Relaxed structures: Im-3m W(110) on F-43m BAs(110)

9 cells of W(110) on 4 of BAs(110), with [1-11] along [1-1-1]; the film is strained by +0.9% and +0.9% in the plane and −0.6% along its normal. The learned potential PET-MAD placed the film on the substrate, for up to three pairs of terminations. DFT then relaxed up to 6 Å on each side of the interface, with the rest of the substrate held and the rest of the film rigid, and the same atoms of each slab alone.

The interface (As56B56W54), relaxed in r2SCAN+rVV10:
166
Lattice="6.7606 4.7805 0 -6.7606 4.7805 0 0 0 50.4" pbc="T T F"
As -0.004 1.116 7.623
As -3.384 5.897 7.623
As -0.004 5.897 7.623
As 3.377 5.897 7.623
B -1.693 2.119 8.15
B 1.687 2.119 8.15
B -1.693 6.899 8.15
B 1.687 6.899 8.15
B -3.381 4.776 9.449
B -0.001 4.776 9.449
B 3.379 4.776 9.449
B -0.001 9.556 9.449
As -5.071 3.611 9.465
As -1.69 3.611 9.465
As 1.69 3.611 9.465
As 5.07 3.611 9.465
As 0.003 1.188 11.151
B -1.688 2.383 11.168
B 1.693 2.383 11.168
As -3.378 5.969 11.151
As 0.003 5.969 11.151
As 3.383 5.969 11.151
B -1.688 7.164 11.168
B 1.693 7.164 11.168
B 0 0 12.843
As -5.07 3.585 12.843
As -1.69 3.585 12.843
As 1.69 3.585 12.843
As 5.07 3.585 12.843
B -3.38 4.78 12.843
B 0 4.78 12.843
B 3.38 4.78 12.843
As 0 1.195 14.533
B -1.69 2.39 14.533
B 1.69 2.39 14.533
As -3.38 5.976 14.533
As 0 5.976 14.533
As 3.38 5.976 14.533
B -1.69 7.171 14.533
B 1.69 7.171 14.533
B 0 0 16.223
As -5.07 3.585 16.223
As -1.69 3.585 16.223
As 1.69 3.585 16.223
As 5.07 3.585 16.223
B -3.38 4.78 16.223
B 0 4.78 16.223
B 3.38 4.78 16.223
As 0 1.195 17.914
B -1.69 2.39 17.914
B 1.69 2.39 17.914
As -3.38 5.976 17.914
As 0 5.976 17.914
As 3.38 5.976 17.914
B -1.69 7.171 17.914
B 1.69 7.171 17.914
B 0 0 19.604
As -5.07 3.585 19.604
As -1.69 3.585 19.604
As 1.69 3.585 19.604
As 5.07 3.585 19.604
B -3.38 4.78 19.604
B 0 4.78 19.604
B 3.38 4.78 19.604
As 0 1.195 21.294
B -1.69 2.39 21.294
B 1.69 2.39 21.294
As -3.38 5.976 21.294
As 0 5.976 21.294
As 3.38 5.976 21.294
B -1.69 7.171 21.294
B 1.69 7.171 21.294
B 0 0 22.984
As -5.07 3.585 22.984
As -1.69 3.585 22.984
As 1.69 3.585 22.984
As 5.07 3.585 22.984
B -3.38 4.78 22.984
B 0 4.78 22.984
B 3.38 4.78 22.984
As 0 1.195 24.674
B -1.69 2.39 24.674
B 1.69 2.39 24.674
As -3.38 5.976 24.674
As 0 5.976 24.674
As 3.38 5.976 24.674
B -1.69 7.171 24.674
B 1.69 7.171 24.674
As -1.684 3.583 26.343
As 5.09 3.615 26.328
B 0.016 0.024 26.391
As -5.084 3.595 26.355
As 1.674 3.574 26.353
B -3.392 4.777 26.362
B 0.006 4.763 26.371
B 3.372 4.752 26.358
B -1.666 7.138 27.903
B -1.676 2.335 27.962
As -3.378 6.03 28.01
As 3.385 5.973 28.019
B 1.708 7.158 28.003
B 1.69 2.438 28.065
As -0.014 5.931 28.104
As -0.003 1.155 28.174
As -1.85 3.478 29.604
B -3.168 5.03 29.744
As -1.467 7.956 29.727
As -4.722 3.354 29.824
As 1.983 3.653 29.778
B 6.361 4.844 29.98
B 3.117 5.329 29.959
B -0.419 5.189 30.093
W 3.475 6.882 31.633
W 4.207 4.304 31.707
W 1.216 5.308 31.693
W -1.805 6.338 31.671
W 0.418 8.035 31.72
W -4.045 4.877 31.827
W -0.247 1.096 31.867
W 1.954 2.585 31.945
W -0.969 3.678 31.893
W 1.962 7.437 33.937
W -1.799 1.591 34.004
W 0.484 3.216 34.046
W -2.542 4.257 33.966
W 2.728 4.818 33.966
W -5.557 5.302 34.039
W -0.278 5.87 33.959
W -3.267 6.928 34.02
W -1.055 8.496 33.976
W -0.291 1.075 36.2
W 1.98 2.666 36.213
W -1.039 3.736 36.217
W 4.224 4.263 36.211
W -4.042 4.783 36.209
W 1.224 5.334 36.199
W -1.783 6.377 36.201
W 3.469 6.92 36.197
W 0.462 7.97 36.201
W -1.787 1.604 38.427
W 0.466 3.197 38.427
W -2.539 4.259 38.427
W 2.72 4.79 38.427
W -5.543 5.322 38.427
W -0.285 5.853 38.427
W -3.29 6.915 38.427
W 1.968 7.446 38.427
W -1.036 8.509 38.427
W -0.283 1.07 40.641
W 1.97 2.664 40.641
W -1.034 3.726 40.641
W 4.224 4.257 40.641
W -4.039 4.788 40.641
W 1.219 5.32 40.641
W -1.785 6.382 40.641
W 3.473 6.913 40.641
W 0.468 7.975 40.641
W -1.782 1.597 42.776
W 0.472 3.191 42.776
W -2.533 4.253 42.776
W 2.725 4.785 42.776
W -5.538 5.316 42.776
W -0.279 5.847 42.776
W -3.284 6.909 42.776
W 1.974 7.44 42.776
W -1.031 8.503 42.776

The strained slab of Im-3m W(110) alone (W54), relaxed in r2SCAN+rVV10:
54
Lattice="6.7606 4.7805 0 -6.7606 4.7805 0 0 0 24" pbc="T T F"
W -0.333 1.014 6.534
W 1.92 2.607 6.534
W -1.084 3.669 6.534
W 4.173 4.201 6.534
W -4.089 4.732 6.534
W 1.169 5.263 6.534
W -1.836 6.325 6.534
W 3.423 6.856 6.534
W 0.418 7.919 6.534
W -1.836 1.544 8.666
W 0.417 3.138 8.666
W -2.587 4.2 8.666
W 2.671 4.731 8.666
W -5.592 5.262 8.666
W -0.334 5.794 8.666
W -3.338 6.856 8.666
W 1.92 7.387 8.666
W -1.085 8.449 8.666
W -0.334 1.014 10.896
W 1.919 2.607 10.896
W -1.085 3.669 10.896
W 4.173 4.201 10.896
W -4.09 4.732 10.896
W 1.168 5.263 10.896
W -1.837 6.325 10.896
W 3.422 6.856 10.896
W 0.417 7.919 10.896
W -1.837 1.545 13.113
W 0.417 3.139 13.113
W -2.588 4.201 13.113
W 2.67 4.732 13.113
W -5.593 5.263 13.113
W -0.335 5.795 13.113
W -3.339 6.857 13.113
W 1.919 7.388 13.113
W -1.086 8.45 13.113
W -0.333 1.012 15.328
W 1.921 2.605 15.328
W -1.084 3.668 15.328
W 4.174 4.199 15.328
W -4.089 4.73 15.328
W 1.17 5.261 15.328
W -1.835 6.323 15.328
W 3.423 6.855 15.328
W 0.418 7.917 15.328
W -1.831 1.539 17.462
W 0.422 3.133 17.462
W -2.583 4.195 17.462
W 2.676 4.726 17.462
W -5.587 5.257 17.462
W -0.329 5.788 17.462
W -3.334 6.851 17.462
W 1.925 7.382 17.462
W -1.08 8.444 17.462
